Relaxed structures: amorphous SiO2/HfO2 with an oxide layer of 75% Dy and 25% Ga

Each slab has the added oxide between SiO2 below and HfO2 above. Learned potentials melted, quenched and relaxed it. DFT then relaxed only its middle, for up to 12 steps.

A slab (Dy6Ga2Hf24O108Si24), relaxed in r2SCAN:
164
Lattice="10.5 0 0 0 10.5 0 0 0 29" pbc="T T F"
O 7.487 4.775 5.133
O 4.785 4.361 5.242
O 6.222 2.207 5.405
O 2.153 3.563 5.602
O 9.976 4.324 5.566
O 9.567 6.902 5.598
Si 6.265 3.812 5.691
O 1.538 8.068 5.818
O 0.274 1.742 5.892
Si 8.825 5.439 5.896
O 9.984 9.557 5.987
O 6.051 10.086 5.965
O 8.296 1.01 6.059
Si 0.625 3.317 6.136
Si 3.409 4.463 6.125
O 2.889 5.972 6.147
O 4.306 8.141 6.222
Si 10.488 8.053 6.336
Si 6.728 1.001 6.389
Si 9.77 0.587 6.479
Si 2.859 7.511 6.586
Si 5.507 8.925 6.968
O 6.395 3.799 7.312
O 8.242 5.737 7.382
O 6.797 7.999 7.406
O 0.604 3.731 7.69
O 3.838 4.085 7.659
O 6.477 1.127 8.017
O 0.049 7.833 7.988
O 9.853 0.628 8.086
Si 7.15 6.618 8.199
O 2.609 7.785 8.17
Si 5.287 4.387 8.321
O 4.895 9.647 8.286
O 5.663 5.964 8.387
Si 1.268 8.113 9.021
O 1.478 1.753 9.238
Si 1.13 3.368 9.227
Si 0.347 0.557 9.347
Si 6.12 1.828 9.428
O 5.335 3.276 9.502
O 1.076 9.655 9.451
O 7.745 6.913 9.655
O 2.354 4.238 9.86
Si 4.795 9.615 9.888
O 5.243 0.721 10.234
O 1.245 7.136 10.281
O 7.354 2.146 10.416
O 10.404 3.459 10.354
O 5.798 8.495 10.438
O 3.408 9.632 10.633
O 9.972 0.863 10.691
Si 7.092 7.664 10.965
Si 2.94 4.391 11.426
Si 10.04 2.282 11.452
O 8.107 8.601 11.707
O 4.268 5.306 11.757
Dy 3.56 0.881 11.921
O 6.599 6.438 11.947
Si 1.256 6.867 11.869
Si 7.16 2.488 12.004
O 3.196 2.955 12.008
O 1.705 5.263 12.117
O 8.728 2.858 12.306
O 6.324 3.802 12.38
O 10.285 6.816 12.485
Si 5.681 5.294 12.61
O 6.591 1.163 12.723
O 0.534 2.27 12.699
O 2.236 7.808 12.681
Dy 10.125 4.739 13.226
O 2.093 0.106 13.257
O 4.67 10.008 13.416
Dy 8.818 8.239 13.692
Si 6.129 0.115 13.944
Ga 0.613 0.87 14.008
Hf 2.993 8.977 14.049
O 5.636 5.583 14.215
O 8.733 5.913 14.355
O 7.066 9.415 14.369
O 10.212 9.826 14.461
O 0.635 5.007 15.04
O 5.812 1.131 15.147
O 3.346 7.269 15.225
O 0.534 2.005 15.405
O 2.33 9.601 15.838
Si 5.766 5.527 15.867
Hf 2.247 5.758 16.028
O 8.785 7.998 16.018
Hf 9.504 5.959 16.169
O 4.362 4.796 16.323
O 7.094 4.714 16.388
O 0.675 7.073 16.466
Dy 0.177 9.265 16.621
O 5.847 6.999 16.684
Ga 6.083 0.763 16.863
O 2.174 3.912 16.897
Hf 0.581 2.704 17.157
Dy 3.588 8.392 17.164
O 7.743 0.032 17.293
O 9.671 4.18 17.302
Hf 7.362 8.41 17.338
O 4.894 1.853 17.641
O 5.431 9.593 17.607
O 0.123 0.758 17.828
Hf 3.913 3.435 17.934
O 2.696 6.468 17.897
O 8.45 6.391 18.012
Hf 7.704 4.299 18.331
O 2.204 2.189 18.596
O 5.638 4.291 18.625
O 9.104 8.879 18.617
O 1.796 9.025 18.552
O 8.284 2.449 18.747
Hf 8.782 0.555 19.058
Hf 1.744 0.399 19.363
O 6.759 8.027 19.357
O 4.06 8.049 19.492
Dy 5.372 6.221 19.58
Hf 2.146 7.11 19.717
Hf 5.35 9.626 19.725
Hf 8.798 7.243 19.846
O 0.182 6.584 20.009
O 7.078 0.13 20.117
O 3.657 0.161 20.118
O 7.466 5.532 20.113
O 10.489 0.307 20.246
O 3.396 5.557 20.189
O 1.874 3.954 21.801
O 5.377 3.951 21.799
O 8.872 3.953 21.798
O 1.879 9.204 21.805
O 5.372 9.202 21.799
O 8.873 9.202 21.802
O 1.874 1.232 21.997
O 5.372 1.23 21.998
O 8.874 1.229 21.996
O 1.875 6.482 21.996
O 5.375 6.479 21.993
O 8.875 6.481 21.996
Hf 0.124 0.118 22.286
Hf 3.623 0.117 22.287
Hf 7.122 0.117 22.284
Hf 0.124 5.369 22.283
Hf 3.624 5.367 22.282
Hf 7.123 5.367 22.282
Hf 1.874 2.704 23.386
Hf 5.374 2.705 23.386
Hf 8.873 2.705 23.383
Hf 1.876 7.953 23.388
Hf 5.375 7.954 23.384
Hf 8.875 7.954 23.387
O 0.123 1.56 23.811
O 3.622 1.558 23.812
O 7.124 1.559 23.808
O 0.121 4.001 23.757
O 3.625 3.999 23.758
O 7.124 4.001 23.76
O 0.125 6.808 23.81
O 3.626 6.806 23.808
O 7.125 6.808 23.808
O 0.123 9.25 23.761
O 3.627 9.249 23.764
O 7.121 9.25 23.758

A slab (Dy6Ga2Hf24O108Si24), relaxed in r2SCAN:
164
Lattice="10.5 0 0 0 10.5 0 0 0 29" pbc="T T F"
O 8.751 1.072 5.314
O 0.899 1.515 5.431
O 9.747 3.645 5.522
O 7.981 8.925 5.592
O 6.188 0.344 5.792
O 3.649 1.097 5.846
O 9.071 6.394 5.798
Si 9.928 2.061 5.902
Si 7.746 10.481 6.031
O 7.373 4.471 6.171
Si 8.949 4.845 6.303
Si 2.13 1.106 6.429
Si 8.864 7.868 6.473
Si 5.07 1.144 6.644
O 10.311 8.581 6.552
O 5.533 2.681 6.811
O 1.906 10.106 7.006
Si 6.373 3.944 7.321
O 9.815 1.931 7.531
O 8.029 0.079 7.637
O 2.064 2.247 7.563
O 5.334 5.141 7.662
Si 0.784 9.171 7.689
O 9.45 4.824 7.86
O 8.181 7.773 7.958
O 4.922 0.519 8.144
O 1.421 7.861 8.375
Si 9.256 0.728 8.47
O 7.304 3.575 8.615
O 10.433 10.126 8.701
O 3.167 4.187 8.811
Si 4.35 5.271 8.931
Si 2.384 2.801 9.026
O 3.718 6.763 9.01
Si 8.477 4.612 9.17
Si 2.147 7.035 9.536
O 7.714 5.964 9.647
Si 8.262 7.485 9.566
Si 4.498 0.641 9.688
O 3.189 1.614 9.821
O 1.314 5.669 9.885
O 8.845 1.05 9.973
O 1.198 3.069 10.055
O 9.774 7.58 10.123
O 4.14 9.656 10.25
O 5.107 5.102 10.323
O 9.489 4.301 10.383
O 7.389 8.461 10.548
O 5.639 1.284 10.638
Si 0.574 4.457 10.687
O 1.813 7.974 10.833
Si 0.249 8.112 11.329
Si 9.504 0.601 11.407
O 10.451 9.72 11.515
O 6.623 3.535 11.781
Si 5.286 4.477 11.773
Si 4.205 9.273 11.826
O 10.294 1.815 11.994
Si 5.698 2.184 12.003
O 4.268 3.156 11.982
Si 7.311 9.086 12.063
O 0.987 4.397 12.243
O 8.206 10.473 12.232
O 3.995 7.748 12.283
O 5.761 9.526 12.324
Dy 1.893 2.266 12.522
O 3.275 10.346 12.64
O 10.492 7.36 12.712
O 5.239 5.564 12.921
O 7.826 8.215 13.308
O 5.925 1.498 13.376
Si 4.499 6.853 13.575
O 0.95 0.648 13.851
Dy 9.645 9.3 14.122
Dy 0.326 5.528 14.174
Ga 2.199 9.899 14.182
O 3.197 6.416 14.408
O 2.621 2.761 14.513
O 5.558 7.639 14.515
Dy 5.362 10.358 14.599
O 1.071 8.554 14.87
O 10.195 3.487 15.032
O 8.941 5.976 15.136
O 3.575 9.23 15.119
Ga 0.197 1.759 15.222
O 9.222 0.675 15.37
Hf 7.31 7.14 15.472
O 6.562 5.272 15.871
Hf 2.516 7.581 15.946
O 8.619 8.68 15.927
O 4.413 1.397 16.048
Si 3.001 2.236 15.993
O 1.147 6.062 16.181
O 1.69 1.213 16.326
O 6.491 10.142 16.339
Dy 8.45 4.187 16.377
Hf 8.499 10.358 17.114
O 2.901 3.44 17.158
O 6.731 7.326 17.496
O 2.441 8.875 17.503
O 3.352 6.466 17.627
O 6.935 1.829 17.723
Dy 5.476 5.468 17.746
Hf 5.384 0.438 17.867
O 10.112 1.31 17.89
O 10.257 4.223 17.887
Hf 1.617 5.054 17.885
O 10.159 9.295 18.003
Hf 1.401 0.072 18.157
O 3.339 0.9 18.262
O 7.4 4.469 18.348
O 7.381 9.893 18.745
O 4.869 9.165 18.82
O 4.863 3.841 19.096
Hf 3.297 7.973 19.164
Hf 3.356 2.585 19.34
Hf 10.369 2.723 19.282
Hf 6.723 8.126 19.312
Hf 6.774 2.926 19.384
O 1.323 6.581 19.385
O 1.735 3.807 19.493
Hf 10.439 8.075 19.514
O 5.069 6.798 19.735
O 1.414 1.365 19.763
O 5.216 1.444 19.774
O 8.58 7.284 19.776
O 1.653 9.118 19.789
O 8.578 2.19 19.929
O 3.305 4.957 21.392
O 6.806 4.959 21.39
O 10.313 4.965 21.395
O 3.307 10.209 21.387
O 6.811 10.208 21.388
O 10.305 10.214 21.389
O 3.308 2.235 21.584
O 6.81 2.235 21.583
O 10.308 2.242 21.581
O 3.308 7.484 21.586
O 6.81 7.485 21.584
O 10.31 7.491 21.583
Hf 1.556 1.124 21.87
Hf 5.058 1.122 21.871
Hf 8.56 1.123 21.873
Hf 1.558 6.372 21.878
Hf 5.058 6.371 21.875
Hf 8.56 6.374 21.874
Hf 3.307 3.707 22.975
Hf 6.809 3.706 22.973
Hf 10.309 3.708 22.975
Hf 3.309 8.958 22.972
Hf 6.81 8.958 22.973
Hf 10.309 8.96 22.974
O 5.057 5 23.348
O 8.556 5 23.345
O 1.557 10.253 23.342
O 5.058 10.25 23.344
O 8.557 10.251 23.348
O 1.556 2.558 23.399
O 5.059 2.558 23.398
O 8.56 2.559 23.401
O 1.558 5.001 23.354
O 1.558 7.812 23.402
O 5.059 7.809 23.398
O 8.56 7.809 23.401

A slab (Dy6Ga2Hf24O108Si24), relaxed in r2SCAN:
164
Lattice="10.5 0 0 0 10.5 0 0 0 30" pbc="T T F"
O 8.5 3.417 5.315
O 6.526 1.433 5.833
Si 7.221 2.867 6.235
O 3.839 0.305 6.403
O 5.876 3.805 6.447
Si 9.366 3.855 6.705
Si 5.399 0.698 6.8
O 0.466 3.497 6.925
O 9.153 5.465 6.857
O 6.089 9.77 7.067
O 1.533 9.385 7.254
O 3.312 3.668 7.548
Si 2.679 0.043 7.551
O 8.234 2.994 7.587
O 7.688 7.738 7.645
O 1.906 1.447 7.783
Si 1.785 3.06 7.85
Si 4.943 3.433 7.758
O 5.182 1.82 7.99
Si 8.811 6.591 7.978
O 10.291 7.312 8.17
Si 6.584 8.789 8.235
Si 1.046 8.331 8.433
O 5.672 4.279 8.938
O 2.461 7.602 8.876
O 5.242 8.067 8.857
O 3.459 9.999 8.897
O 8.081 5.749 9.175
O 1.367 3.552 9.346
O 7.314 9.8 9.284
Si 3.756 8.474 9.429
O 0.505 9.265 9.647
Si 6.949 4.758 9.926
O 8.033 3.751 10.644
Si 1.411 3.494 10.944
Si 7.45 9.983 10.882
O 3.768 8.572 11.034
Si 10.352 8.863 11.071
O 0.062 7.266 11.216
O 6.053 5.232 11.26
O 8.774 9.151 11.292
O 7.526 1.016 11.352
O 10.481 2.871 11.353
O 1.543 5.04 11.386
O 6.161 9.314 11.601
O 2.567 2.639 11.687
Si 9.143 3.632 11.837
O 4.166 0.641 11.931
Si 4.611 9.58 12.018
Si 0.475 6.002 12.121
O 0.639 9.774 12.113
O 9.634 5.095 12.409
O 6.087 2.898 12.564
Si 3.183 1.621 12.777
Si 7.256 1.763 12.802
Si 6.051 4.501 12.756
O 8.553 2.744 13.046
O 1.188 6.497 13.46
O 4.378 9.067 13.497
O 2.118 0.723 13.622
Si 0.831 10.216 13.65
O 7.048 5.353 13.652
O 4.68 4.706 13.753
O 6.964 0.701 13.934
O 3.855 2.287 14.092
Dy 5.117 7.116 14.108
O 10.075 0.285 14.399
O 9.603 7.81 14.38
O 1.523 8.919 14.39
Si 0.681 7.525 14.643
Dy 8.239 9.641 14.852
Si 4.441 3.536 14.97
O 6.87 7.766 14.966
Dy 8.455 6.025 15.187
Dy 3.514 10.024 15.519
O 5.73 3.024 15.767
O 4.203 7.946 15.804
O 3.375 4.197 15.994
O 0.955 6.825 16.014
O 9.106 4.316 16.514
O 8.235 1.458 16.705
O 5.199 0.121 16.781
Ga 6.373 1.602 16.753
O 1.484 2.763 16.907
O 7.996 9.297 16.883
Hf 9.979 2.579 16.987
O 2.042 9.725 16.979
O 7.704 6.352 17.135
Dy 6.133 7.899 17.199
Dy 2.702 7.218 17.279
Si 2.589 3.826 17.407
O 4.688 6.04 17.684
O 1.894 5.156 18.077
O 10.286 0.936 18.171
Hf 8.421 10.453 18.43
Hf 8.401 5.048 18.482
O 6.533 1.21 18.637
O 3.591 3.374 18.642
O 4.148 8.521 18.64
O 9.854 3.447 18.79
O 6.79 3.77 18.817
Hf 1.321 10.147 18.796
O 3.159 0.659 19.035
O 1.624 8.018 18.965
O 6.759 9.131 19.067
O 9.911 9.232 19.097
Hf 4.986 10.346 19.151
Hf 5.206 5.056 19.287
O 9.882 6.062 19.497
O 6.987 6.17 19.578
Ga 1.04 5.184 19.749
O 8.442 1.132 20.311
O 1.269 1.266 20.397
Hf 3.16 2.223 20.423
Hf 6.753 2.433 20.439
Hf 10.067 2.317 20.522
O 4.668 6.522 20.545
Hf 3.121 7.844 20.488
Hf 10.377 7.845 20.471
Hf 6.562 7.812 20.595
O 4.989 1.259 20.665
O 1.387 3.728 20.824
O 4.943 3.738 20.903
O 1.604 6.488 20.898
O 8.406 3.667 21.001
O 8.43 8.452 21.035
O 4.891 9.109 20.98
O 1.472 9.175 21.011
O 3.171 2.575 22.622
O 6.668 2.579 22.625
O 10.174 2.583 22.621
O 3.173 7.827 22.613
O 6.673 7.831 22.618
O 10.172 7.832 22.622
O 3.172 5.101 22.81
O 6.674 5.106 22.812
O 10.171 5.11 22.819
O 3.174 10.354 22.816
O 6.675 10.358 22.811
O 10.174 10.359 22.808
Hf 1.419 3.99 23.104
Hf 4.922 3.986 23.104
Hf 8.423 3.993 23.106
Hf 1.423 9.241 23.1
Hf 4.924 9.24 23.1
Hf 8.424 9.242 23.1
Hf 3.173 1.324 24.207
Hf 6.674 1.324 24.206
Hf 10.175 1.326 24.202
Hf 3.174 6.574 24.197
Hf 6.674 6.577 24.201
Hf 10.174 6.58 24.207
O 1.422 0.176 24.629
O 4.926 0.177 24.628
O 8.424 0.176 24.628
O 1.419 2.618 24.579
O 4.919 2.619 24.582
O 8.425 2.618 24.576
O 1.425 5.428 24.63
O 4.923 5.428 24.624
O 8.421 5.429 24.635
O 1.425 7.87 24.573
O 4.922 7.869 24.572
O 8.422 7.871 24.574

A slab (Dy6Ga2Hf24O108Si24), relaxed in r2SCAN:
164
Lattice="10.5 0 0 0 10.5 0 0 0 29" pbc="T T F"
O 8.848 3.365 5.245
O 1.021 2.878 5.265
O 9.662 0.844 5.396
O 3.728 3.622 5.431
O 8.934 8.699 5.393
O 1.872 5.429 5.452
O 8.555 5.945 5.475
O 5.6 1.878 5.733
O 6.349 4.383 5.727
Si 10.038 2.383 5.785
Si 2.183 3.877 5.861
Si 7.954 4.515 5.991
O 3.03 7.819 6.079
Si 8.817 10.15 6.127
Si 5.149 3.364 6.179
Si 9.135 7.288 6.194
O 4.617 9.996 6.248
O 7.244 10.468 6.244
Si 1.817 6.752 6.407
O 0.26 7.228 6.372
Si 5.798 0.552 6.624
Si 4.233 8.568 6.914
O 5.679 7.827 7.109
O 10.024 2.492 7.413
O 2.139 3.711 7.481
O 8.171 4.303 7.607
O 8.223 7.359 7.553
O 9.385 9.998 7.628
O 4.959 3.397 7.806
O 2.187 6.271 7.919
O 5.723 0.973 8.206
Si 6.803 7.678 8.278
Si 9.48 3.697 8.355
O 3.749 8.803 8.428
O 1.15 9.013 8.426
O 0.044 4.913 8.457
Si 1.66 4.864 8.514
Si 4.748 2.103 8.893
Si 10.202 9.527 8.91
O 3.172 1.675 9.132
O 6.901 9.06 9.09
O 6.704 6.461 9.345
Si 2.462 8.804 9.391
O 0.438 0.517 9.53
O 8.99 3.326 9.855
O 2.349 4.745 9.957
Si 1.931 1.003 10.111
O 2.09 7.464 10.248
O 9.303 9.081 10.199
O 5.499 2.21 10.347
O 9.314 6.473 10.45
O 2.6 10.017 10.438
Si 7.643 9.202 10.509
Si 7.737 6.38 10.615
Si 2.605 6.047 10.901
O 7.26 0.123 11.075
O 1.743 1.967 11.376
Si 8.519 3.722 11.389
O 7.464 5.021 11.449
O 7.321 7.853 11.41
Si 6.434 1.49 11.48
O 4.032 6.218 11.546
O 7.587 2.51 11.934
Dy 10.498 7.487 11.947
O 1.525 5.836 12.126
O 9.783 3.952 12.337
O 5.541 1.019 12.724
Dy 1.279 3.488 12.806
O 1.899 8.53 12.96
O 5.344 8.844 13.424
Dy 3.358 6.769 13.498
O 9.101 7.702 13.514
Si 5.075 10.405 13.813
O 3.437 0.179 13.854
Dy 6.856 7.389 13.993
Si 2.331 9.545 14.127
O 2.513 4.815 14.351
O 5.175 5.966 14.538
O 1.02 10.061 14.914
O 0.498 2.787 14.962
O 5.812 0.234 15.223
O 3.165 8.567 15.215
Ga 4.077 4.78 15.445
O 1.091 7.049 15.401
Dy 9.703 8.305 15.523
O 7.44 8.43 15.796
O 9.133 0.086 15.866
Dy 0.635 4.857 15.903
Hf 0.402 1.141 16.042
O 9.184 6.111 16.03
O 4.124 3.141 16.094
Si 2.321 7.625 16.248
Hf 7.247 10.319 16.508
O 3.24 6.339 16.578
O 1.966 0.919 17.458
O 1.922 4.199 17.544
O 1.882 8.53 17.515
O 7.266 1.58 17.681
O 10.063 1.642 17.791
O 9.769 8.031 17.827
O 7.443 4.545 17.917
O 9.992 4.54 17.934
O 4.532 1.075 17.97
Hf 3.509 2.928 17.959
Hf 8.794 6.23 17.982
O 4.554 4.754 18.14
O 4.408 8.153 18.127
Hf 3.366 9.941 18.28
Hf 8.574 2.946 18.407
Ga 3.626 6.372 18.454
O 6.836 9.728 18.465
O 7.152 6.683 19.126
O 1.959 6.396 19.255
Hf 0.583 8.213 19.335
Hf 0.774 1.135 19.408
Hf 6.033 1.209 19.356
Hf 0.953 4.545 19.376
Hf 6.083 4.681 19.436
Hf 5.939 8.221 19.454
O 2.042 2.765 19.571
O 2.027 9.921 19.674
O 4.788 2.887 19.769
O 9.981 6.383 19.825
O 7.255 2.885 19.886
O 9.996 2.907 19.938
O 10.031 9.943 19.872
O 4.766 9.993 19.945
O 4.786 6.421 19.981
O 0.668 1.171 21.534
O 0.668 4.666 21.538
O 0.669 8.171 21.536
O 5.921 1.174 21.553
O 5.919 4.672 21.553
O 5.921 8.168 21.552
O 3.393 1.17 21.741
O 8.64 1.167 21.737
O 3.394 4.666 21.743
O 8.639 4.668 21.731
O 3.395 8.171 21.742
O 8.64 8.167 21.728
Hf 4.511 2.918 22.039
Hf 9.757 2.918 22.016
Hf 4.512 6.419 22.036
Hf 9.759 6.417 22.015
Hf 4.509 9.92 22.035
Hf 9.757 9.917 22.015
Hf 1.916 1.167 23.124
Hf 7.176 1.166 23.135
Hf 1.92 4.665 23.125
Hf 7.176 4.667 23.132
Hf 1.92 8.168 23.123
Hf 7.178 8.165 23.13
O 0.626 2.917 23.491
O 5.882 2.922 23.512
O 8.324 2.918 23.548
O 0.627 6.418 23.49
O 5.88 6.419 23.512
O 8.325 6.417 23.546
O 0.624 9.923 23.489
O 5.88 9.92 23.507
O 8.324 9.912 23.549
O 3.068 2.915 23.56
O 3.067 6.418 23.552
O 3.066 9.918 23.556

A slab (Dy6Ga2Hf24O108Si24), relaxed in r2SCAN:
164
Lattice="10.5 0 0 0 10.5 0 0 0 29" pbc="T T F"
O 0.058 4.29 5.226
O 0.013 8.662 5.218
O 9.067 2.102 5.335
O 8.322 10.027 5.297
O 1.52 6.485 5.469
O 8.272 7.332 5.492
O 6.614 1.457 5.616
O 2.605 4.09 5.591
O 2.578 8.879 5.558
O 8.034 4.657 5.688
Si 9.26 3.594 5.895
Si 1.286 8.006 5.947
Si 9.034 8.709 5.868
Si 8.101 0.973 5.971
Si 1.323 4.971 5.966
O 4.821 10.1 5.981
O 4.25 2.17 6.075
O 4.728 7.453 6.112
O 4.949 4.838 6.414
Si 3.943 8.838 6.408
Si 5.319 1.043 6.471
Si 3.852 3.66 6.504
Si 8.076 6.075 6.495
Si 5.199 6.271 7.118
O 6.773 6.34 7.379
O 9.481 3.463 7.512
O 9.126 8.83 7.492
O 8.233 0.871 7.594
O 1.112 4.947 7.594
O 9.29 6.03 7.577
O 1.049 8.034 7.559
O 3.565 8.89 7.987
O 5.707 0.946 8.062
O 3.523 3.583 8.064
Si 10.117 4.784 8.216
Si 10.39 8.672 8.495
O 4.507 6.543 8.566
Si 7.152 0.854 8.813
O 1.491 1.993 8.841
O 0.316 10.152 9.037
Si 3.928 7.919 9.222
Si 2.795 2.856 9.322
O 7.237 9.896 9.509
Si 0.556 1.061 9.772
O 10.193 4.801 9.805
O 10.021 7.803 9.824
O 9.676 1.895 10.014
O 7.198 1.972 9.981
O 2.581 7.551 10.001
O 3.905 2.084 10.148
O 2.188 4.012 10.291
O 4.978 8.647 10.253
Si 6.583 8.849 10.546
O 7.238 7.439 10.728
Si 8.501 2.455 10.98
Si 0.811 4.498 10.973
Dy 5.47 3.164 11.083
O 1.274 0.919 11.22
O 7.835 3.876 11.348
Si 9.9 8.105 11.44
Si 2.054 7.256 11.491
O 9.171 9.558 11.592
O 1.297 5.863 11.691
O 0.973 8.383 11.883
O 0.097 3.533 12.019
O 6.622 9.726 12.051
O 5.106 5.035 12.202
O 3.346 9.989 12.175
O 8.529 1.447 12.307
Dy 7.439 5.905 12.297
O 3.427 7.231 12.384
Si 2.157 0.498 12.516
O 9.293 7.048 12.499
Si 8.14 10.339 12.574
O 5.691 2.039 12.734
Si 4.436 6.136 13.156
Hf 4.716 9.044 13.18
O 2.702 1.853 13.317
O 5.676 7.21 13.37
O 1.032 0.033 13.593
Dy 0.179 2.201 13.72
Ga 4.49 1.875 14.015
O 8.416 10.068 14.101
O 7.76 5.368 14.423
O 3.64 5.65 14.475
O 4.916 0.041 14.558
O 0.755 7.24 14.663
O 3.581 8.379 14.732
O 10.053 3.889 14.938
Dy 10.294 9.288 14.862
Hf 9.583 5.922 15.187
O 4.858 2.943 15.451
Hf 2.398 6.726 15.699
O 0.1 1.442 15.811
O 9 7.729 16.014
Dy 6.714 4.126 16.053
Hf 3.892 9.796 16.157
O 0.758 5.597 16.527
O 2.968 0.939 16.667
Hf 9.921 3.191 16.859
O 8.593 5.081 16.907
O 7.888 2.499 16.977
O 2.623 8.346 17.021
O 0.235 9.548 17.043
Dy 3.58 3.255 17.158
O 3.083 5.553 17.357
O 1.455 3.009 17.489
Hf 1.094 0.811 17.586
Hf 9.333 8.334 17.816
O 4.873 9.461 17.813
O 5.402 4.385 17.866
O 7.991 9.834 18.018
O 9.91 1.524 18.322
Hf 1.287 5.3 18.507
O 7.629 7.282 18.624
Hf 7.995 1.333 18.666
O 10.125 4.165 18.715
O 10.261 6.783 18.695
Ga 4.42 5.456 19.03
Hf 8.629 5.476 18.993
Hf 3.155 8.559 18.993
Hf 6.348 8.798 19.012
O 4.831 7.274 19.113
O 1.995 10.294 19.22
O 6.438 0.265 19.591
O 7.561 3.804 19.584
O 2.936 4.235 19.567
O 2.216 6.93 19.638
O 8.649 1.318 20.6
O 0.861 1.773 20.846
O 3.787 9.354 20.783
O 0.617 5.1 20.908
O 8.77 6.109 20.995
O 5.353 5.323 21.111
O 8.942 8.94 21.051
O 6.257 8.697 21.193
Hf 2.146 0.147 21.392
Hf 1.86 3.492 21.357
Hf 6.844 3.805 21.378
Hf 7.287 0.043 21.46
O 6.15 1.883 21.533
Hf 1.752 6.754 21.614
O 1.294 8.723 21.729
O 3.173 2.043 21.884
Hf 7.424 7.227 22.14
Hf 9.844 1.728 22.303
O 8.478 3.223 22.424
O 2.788 4.949 22.363
Hf 9.633 5.036 22.52
Hf 4.632 8.863 22.596
O 7.355 5.299 22.826
O 3.336 7.277 22.822
Hf 10.017 9.007 22.761
O 0.665 0.279 22.913
O 0.44 3.417 22.945
Hf 4.643 5.536 22.926
O 8.666 0.185 22.968
Hf 4.759 1.633 22.966
O 0.216 6.696 23.006
O 3.437 10.425 23.125
O 5.95 10.444 23.086
O 5.09 3.584 23.441
O 5.721 7.249 23.359
O 8.483 7.985 23.533

A slab (Dy6Ga2Hf24O108Si24), relaxed in r2SCAN:
164
Lattice="10.5 0 0 0 10.5 0 0 0 29" pbc="T T F"
O 4.976 3.59 5.242
O 7.311 4.863 5.293
O 5.118 6.359 5.302
O 5.819 0.955 5.443
O 6.064 8.851 5.354
O 8.697 2.614 5.548
O 8.28 0.032 5.574
O 0.345 1.408 5.62
O 3.318 1.573 5.72
Si 5.746 4.946 5.758
Si 4.845 2.131 5.994
Si 5.002 7.804 6.032
O 3.46 8.271 5.957
Si 6.719 10.214 5.979
Si 9.296 1.217 6.124
Si 8.514 4.124 6.105
O 9.864 5.05 6.051
Si 1.825 1.175 6.298
O 1.703 10.051 6.303
O 1.164 7.209 6.509
Si 2.095 8.552 6.784
Si 0.31 5.913 7.083
O 5.679 4.941 7.391
O 5.481 2.404 7.504
O 1.847 2.175 7.586
O 7.958 3.794 7.602
O 5.318 7.782 7.631
O 6.62 9.999 7.616
O 9.252 0.925 7.753
O 1.253 4.799 7.815
Si 6.4 3.652 8.075
O 9.771 6.56 8.108
O 2.117 8.838 8.382
Si 1.799 3.466 8.564
Si 5.643 9.071 8.565
O 8.858 8.914 8.782
O 4.357 10.012 8.883
Si 9.099 0.013 9.067
O 3.288 3.82 9.078
Si 9.456 7.512 9.402
Si 2.919 9.659 9.492
O 5.961 3.749 9.621
O 0.903 2.908 9.819
O 10.432 0.355 9.938
O 2.403 0.607 9.939
O 7.889 0.455 10.022
O 6.078 8.604 10.067
Si 4.436 3.715 10.252
Si 1.083 1.391 10.413
O 8.367 6.778 10.358
O 0.233 7.83 10.372
O 2.804 8.543 10.644
O 4.245 2.43 11.15
O 4.203 5.078 11.179
Si 1.521 7.859 11.351
Si 7.89 0.608 11.637
Si 5.925 8.803 11.679
O 7.803 2.198 11.832
O 7.214 4.826 11.786
O 1.878 6.333 11.766
Si 7.913 6.292 11.843
O 1.157 1.583 12.027
O 6.647 10.183 12.135
Si 3.125 5.429 12.336
O 6.662 7.396 12.312
O 9.195 0.045 12.413
O 4.54 8.771 12.466
Si 7.323 3.473 12.713
O 1.4 8.808 12.699
O 2.483 4.071 12.95
O 9.042 6.303 12.955
Dy 3.803 2.191 13.213
Hf 0.403 0.111 13.336
O 5.947 3.048 13.437
Dy 0.291 3.628 13.384
O 3.814 6.348 13.515
O 8.544 3.74 13.768
Ga 5.584 6.825 13.896
Hf 3.218 8.689 14.074
O 3.008 0.129 14.258
O 0.273 1.815 14.497
O 6.628 5.628 14.665
O 0.29 4.997 14.994
Hf 8.794 5.598 14.985
O 5.047 8.22 15.025
O 0.04 9.861 15.085
O 3.988 2.884 15.246
O 1.909 7.764 15.374
O 8.967 7.434 15.647
Dy 6.052 3.557 15.665
O 8.259 1.134 16.245
Hf 0.082 8.228 16.298
Hf 10.29 1.103 16.417
Dy 2.165 5.714 16.399
O 8.07 4.573 16.548
Dy 3.626 1.15 16.554
O 5.832 1.666 17.021
O 1.619 1.388 17.052
O 3.969 6.694 17.101
Hf 5.454 8.18 17.069
O 6.816 9.638 17.228
Si 7.152 0.703 17.328
O 0.49 6.593 17.499
O 4.074 9.572 17.504
O 5.401 4.38 17.599
O 10.297 9.734 17.617
O 10.067 2.528 17.871
Ga 7.127 5.118 18.007
O 6.405 6.765 18.181
O 3.629 2.446 18.323
O 2.431 5.21 18.66
O 7.464 1.289 18.831
Hf 4.379 5.88 18.97
Dy 1.636 2.38 19.134
Hf 5.44 2.543 19.113
O 7.373 3.851 19.289
O 1.958 8.15 19.386
O 2.039 0.254 19.484
Hf 8.919 2.615 19.47
Hf 0.811 6.202 19.478
Hf 0.401 9.545 19.541
Hf 3.626 9.534 19.518
O 4.634 7.76 19.805
O 4.856 0.709 19.936
O 10.403 4.297 19.898
O 10.114 0.925 20
O 4.825 4.245 20.035
O 10.063 7.725 19.971
O 3.443 2.54 21.615
O 8.694 2.536 21.614
O 3.446 6.033 21.61
O 8.693 6.038 21.61
O 3.443 9.549 21.607
O 8.692 9.548 21.606
O 0.719 2.538 21.814
O 5.969 2.535 21.804
O 0.716 6.035 21.807
O 5.967 6.031 21.811
O 0.717 9.539 21.804
O 5.966 9.534 21.807
Hf 4.85 0.785 22.096
Hf 10.1 0.788 22.099
Hf 4.851 4.281 22.101
Hf 10.102 4.285 22.102
Hf 4.856 7.783 22.097
Hf 10.104 7.788 22.094
Hf 2.187 2.536 23.201
Hf 7.434 2.532 23.197
Hf 2.188 6.035 23.193
Hf 7.439 6.032 23.195
Hf 2.188 9.54 23.191
Hf 7.439 9.537 23.193
O 1.035 0.785 23.625
O 3.477 0.788 23.569
O 6.283 0.785 23.622
O 8.726 0.784 23.571
O 1.038 4.289 23.628
O 3.478 4.287 23.573
O 6.286 4.28 23.626
O 8.726 4.287 23.57
O 1.041 7.788 23.616
O 3.48 7.789 23.563
O 6.292 7.783 23.622
O 8.731 7.789 23.563
